Relaxed crystal structures

CuInGe2P4 (P-3m1), relaxed in r2SCAN+rVV10:
{"group": "P-3m1", "cell": {"a": 3.833, "c": 13.562}, "sites": [["Cu", "1a", 0, 0, 0], ["In", "1b", 0, 0, 0.5], ["Ge", "2d", "1/3", "2/3", 0.232], ["P", "2c", 0, 0, 0.1596], ["P", "2d", "1/3", "2/3", 0.3969]]}

CuInGe2P4 (I-4), relaxed in r2SCAN+rVV10:
{"group": "I-4", "cell": {"a": 5.502, "c": 10.782}, "sites": [["Ge", "2a", 0, 0, 0], ["In", "2b", 0, 0, 0.5], ["Ge", "2c", 0, 0.5, 0.25], ["Cu", "2d", 0, 0.5, 0.75], ["P", "8g", 0.2397, 0.2289, 0.1351]]}

CuInGe2P4 (Pc), relaxed in r2SCAN+rVV10:
{"group": "Pn", "cell": {"a": 7.733, "b": 6.63, "c": 6.361, "beta": 89.96}, "sites": [["Cu", "2a", 0.125, 0.8366, 0], ["In", "2a", 0.3762, 0.3363, -0.001], ["Ge", "2a", 0.6273, 0.8263, -0.003], ["Ge", "2a", 0.874, 0.3235, -0.0028], ["P", "2a", 0.1391, 0.8487, 0.3557], ["P", "2a", 0.3835, 0.337, 0.399], ["P", "2a", 0.6114, 0.8478, 0.3656], ["P", "2a", 0.869, 0.3033, 0.366]]}

CuInGe2P4 (I-42m), relaxed in r2SCAN+rVV10:
{"group": "I-42m", "cell": {"a": 5.42, "c": 11.132}, "sites": [["Cu", "2a", 0, 0, 0], ["In", "2b", 0, 0, 0.5], ["Ge", "4d", 0, 0.5, 0.25], ["P", "8i", 0.2286, 0.2286, 0.1261]]}

CuInGe2P4 (P-42c), relaxed in r2SCAN+rVV10:
{"group": "P-42c", "cell": {"a": 5.498, "c": 10.839}, "sites": [["Cu", "2b", 0.5, 0, 0.25], ["In", "2e", 0, 0, 0], ["Ge", "2d", 0, 0.5, 0.25], ["Ge", "2f", 0.5, 0.5, 0], ["P", "8n", 0.2548, 0.266, 0.6346]]}

CuGaGe2P4 (P-42c), no spin, relaxed in r2SCAN+rVV10:
{"group": "P-42c", "cell": {"a": 5.363, "c": 10.672}, "sites": [["Cu", "2b", 0.5, 0, 0.25], ["Ga", "2e", 0, 0, 0], ["Ge", "2d", 0, 0.5, 0.25], ["Ge", "2f", 0.5, 0.5, 0], ["P", "8n", 0.2432, 0.2565, 0.6297]]}

CuGaGe2P4 (I-4), no spin, relaxed in r2SCAN+rVV10:
{"group": "I-4", "cell": {"a": 5.365, "c": 10.664}, "sites": [["Ge", "2a", 0, 0, 0], ["Ga", "2b", 0, 0, 0.5], ["Ge", "2c", 0, 0.5, 0.25], ["Cu", "2d", 0, 0.5, 0.75], ["P", "8g", 0.2547, 0.2414, 0.1299]]}

CuInGe2P4 (Pmn21), relaxed in r2SCAN+rVV10:
{"group": "Pmn2_1", "cell": {"a": 7.615, "b": 6.726, "c": 6.371}, "sites": [["Cu", "2a", 0, 0.8288, 0], ["In", "2a", 0, 0.1684, 0.4985], ["Ge", "4b", 0.2491, 0.3432, -0.0055], ["P", "2a", 0, 0.8159, 0.3536], ["P", "2a", 0, 0.1524, 0.8974], ["P", "4b", 0.2712, 0.3369, 0.362]]}

CuInGe2P4 (P-421m), relaxed in r2SCAN+rVV10:
{"group": "P-42_1m", "cell": {"a": 5.462, "c": 10.985}, "sites": [["In", "2a", 0, 0, 0], ["Ge", "2b", 0, 0, 0.5], ["Cu", "2c", 0, 0.5, 0.2637], ["Ge", "2c", 0, 0.5, 0.7469], ["P", "4e", 0.2431, 0.7431, 0.1467], ["P", "4e", 0.255, 0.755, 0.6261]]}

CuInGe2P4 (P212121), relaxed in r2SCAN+rVV10:
{"group": "P2_12_12_1", "cell": {"a": 10.954, "b": 5.489, "c": 10.888}, "sites": [["Cu", "4a", 0.8747, 0.2487, -0.0083], ["Ge", "4a", 0.1252, 0.7361, 0.9979], ["In", "4a", 0.1276, 0.2525, 0.2497], ["Ge", "4a", 0.622, 0.2499, 0.2497], ["P", "4a", 0.9952, 0.4926, 0.1074], ["P", "4a", 0.2592, 0.9822, 0.1156], ["P", "4a", 0.4976, 0.4962, 0.1222], ["P", "4a", 0.7464, 0.0296, 0.1151]]}

CuGaGe2P4 (Pc), no spin, relaxed in r2SCAN+rVV10:
{"group": "Pn", "cell": {"a": 7.548, "b": 6.516, "c": 6.238, "beta": 89.96}, "sites": [["Cu", "2a", 0.125, 0.8369, 0], ["Ga", "2a", 0.376, 0.3365, -0.0028], ["Ge", "2a", 0.626, 0.8263, -0.0038], ["Ge", "2a", 0.8738, 0.3318, -0.0032], ["P", "2a", 0.1263, 0.8396, 0.3608], ["P", "2a", 0.3839, 0.3305, 0.3765], ["P", "2a", 0.6236, 0.8396, 0.3723], ["P", "2a", 0.867, 0.3236, 0.3728]]}
